Relaxed point defects in Zn2AgInTe4 (I-4)

Each is one defect in a periodic cell, named by the atoms that it adds and removes. Nearby atoms may have rearranged, and its site needn't be the most stable one. Unless it was free, the lattice is the bulk crystal's, which may come from another functional.

One Zn vacancy (Ag8In8Te32Zn15), relaxed in r2SCAN+rVV10:
63
Lattice="-12.5333 0 0 0 -12.5333 0 18.8 18.8 12.4705" pbc="T T T"
Zn -6.27 -6.267 -0.001
Zn -6.269 0.001 0.005
Ag -9.482 -9.478 0.091
Ag -3.058 -3.06 0.093
Te -1.3 -1.437 1.449
Te 1.293 1.438 1.448
Te -7.73 -7.869 1.526
Te -1.441 -7.881 1.517
Te -4.811 -4.665 1.528
Te 1.436 -4.654 1.515
Te -7.749 -1.577 1.521
Te -4.788 1.577 1.52
In -3.121 -6.283 3.108
In 3.114 -6.252 3.108
Zn -6.291 -3.119 3.108
Zn -0.074 -3.075 3.068
In -3.078 -0.068 3.075
In 3.07 0.068 3.073
Zn -6.25 3.118 3.106
Zn 0.067 3.072 3.07
Te -1.548 -4.574 4.697
Te 4.716 -4.581 4.71
Te -4.726 -1.686 4.698
Te 1.549 -1.695 4.687
Te -1.556 1.694 4.689
Te 4.719 1.686 4.696
Te -4.724 4.579 4.71
Te 1.542 4.573 4.697
Zn 3.121 -3.119 6.24
Ag -0.001 0.001 6.204
Ag 6.264 0.001 6.236
Zn 3.145 3.142 6.23
Zn 9.406 3.12 6.24
Ag -0.003 6.267 6.234
Zn 9.384 9.392 6.231
Ag 6.265 6.268 6.264
Te 1.684 1.547 7.76
Te 7.95 1.545 7.774
Te 4.57 4.714 7.782
Te 10.838 4.723 7.772
Te 1.69 7.81 7.772
Te 7.959 7.82 7.781
Te 4.577 10.989 7.774
Te 10.846 10.988 7.76
In 12.545 3.149 9.362
In 6.331 3.193 9.398
Zn 9.339 6.197 9.401
Zn 3.19 6.335 9.4
In 6.196 9.34 9.396
In 12.518 9.385 9.362
Zn 9.381 12.511 9.363
Zn 3.146 12.555 9.364
Te 7.84 11.051 10.949
Te 14.134 11.074 10.944
Te 10.929 13.992 10.942
Te 14.143 4.827 10.954
Te 7.705 4.97 11.021
Te 4.826 7.561 11.02
Te 10.92 7.707 10.953
Te 4.687 14.014 10.951
Ag 15.741 9.318 12.377
Ag 9.325 15.745 12.379
Zn 6.264 12.532 12.465
